Relaxed surfaces of Fe2ScGe (P63/mmc)

Miller indices refer to the conventional cell with roughly a = 4.0 Å, c = 7.9 Å. A slab's termination, or an adsorbate's site, needn't be the most stable one. Unless it was free, the lattice is the bulk crystal's, which may come from another functional.

A (0001) slab (8 Fe, 4 Ge and 4 Sc atoms, net moment 12 μB), relaxed in PBEsol with the first 6 atoms held:
16
Lattice="4.066 0 0 -2.033 3.5213 0 0 0 29.9128" pbc="T T F"
Fe 0 2.348 13.273
Ge 0 0 13.701
Fe 2.033 1.174 14.129
Sc 0 2.348 15.784
Fe 2.033 1.174 17.44
Ge 0 0 17.868
Sc 0 2.348 7.669
Fe 2.033 1.174 9.067
Ge 0 0 9.548
Fe 0 2.348 10.007
Sc 2.033 1.174 11.612
Fe 0 2.348 18.288
Sc 2.033 1.174 19.993
Fe 0 2.348 21.666
Ge 0 0 22.057
Fe 2.033 1.174 22.391

A (10-12) slab (16 Fe, 8 Ge and 8 Sc atoms, net moment 23.2 μB), relaxed in PBEsol with the first 13 atoms held:
32
Lattice="4.066 0 0 0 10.9113 0 0 0 25.1061" pbc="T T F"
Fe 2.033 9.979 10.484
Fe 0 5.177 11.036
Sc 2.033 7.2 11.208
Ge 2.033 4.093 11.657
Ge 0 9.549 11.657
Sc 2.033 0.986 12.105
Fe 0 3.009 12.277
Fe 2.033 9.118 12.829
Fe 0 7.707 13.173
Fe 2.033 2.905 13.726
Sc 0 4.927 13.898
Ge 0 1.82 14.346
Ge 2.033 7.276 14.346
Fe 0 1.619 7.82
Fe 2.033 3.205 7.881
Ge 0 6.124 8.742
Fe 2.033 7.318 8.72
Sc 0 9.034 8.73
Ge 2.033 0.903 8.838
Fe 2.033 5.105 9.492
Sc 0 3.096 9.674
Fe 0 0.301 9.938
Sc 0 9.789 14.569
Fe 2.033 0.841 15.119
Fe 0 7.087 15.608
Fe 2.033 5.346 15.692
Fe 0 0.506 16.401
Sc 2.033 2.994 16.478
Ge 0 4.974 16.786
Fe 0 8.886 16.838
Ge 2.033 10.111 16.93
Sc 2.033 7.288 17.395
